Relaxed structures from a DFT study of gaseous V(OMe)2; name: dimethoxovanadium

They can include metastable forms and fragments. An ion may have rearranged or come apart. Learned potentials proposed many of the starting structures.

The neutral form of V(OMe)2 (2 C, 6 H, 2 O and 1 V atoms, quartet), relaxed in ωB97X-D3(BJ):
11
pbc="F F F"
V 0.011 0.023 0.005
C 2.514 -0.781 -1.773
O 1.417 -0.427 -0.991
H 2.281 -0.667 -2.838
H 3.376 -0.145 -1.539
H 2.797 -1.824 -1.592
C -2.517 0.775 1.772
O -1.404 0.455 0.997
H -2.365 1.729 2.29
H -2.699 -0.001 2.524
H -3.411 0.862 1.144

The cation of V(OMe)2 (2 C, 6 H, 2 O and 1 V atoms, charge +1, triplet), relaxed in ωB97X-D3(BJ):
11
pbc="F F F"
V 0.017 0.101 -0.037
C 2.493 -1.02 -1.606
O 1.37 -0.491 -0.902
H 3.386 -0.871 -0.999
H 2.327 -2.084 -1.778
H 2.588 -0.493 -2.555
C -2.497 0.992 1.616
O -1.351 0.606 0.86
H -2.24 1.863 2.219
H -2.789 0.161 2.258
H -3.304 1.236 0.925

The anion of V(OMe)2 (2 C, 6 H, 2 O and 1 V atoms, charge -1, triplet), relaxed in ωB97X-D3(BJ):
11
pbc="F F F"
V 0.003 0.006 0.002
C 2.522 -0.783 -1.771
O 1.432 -0.447 -1.003
H 2.302 -0.687 -2.846
H 3.384 -0.133 -1.552
H 2.838 -1.823 -1.59
C -2.523 0.781 1.771
O -1.427 0.456 1.005
H -2.401 1.766 2.25
H -2.688 0.042 2.571
H -3.442 0.821 1.164
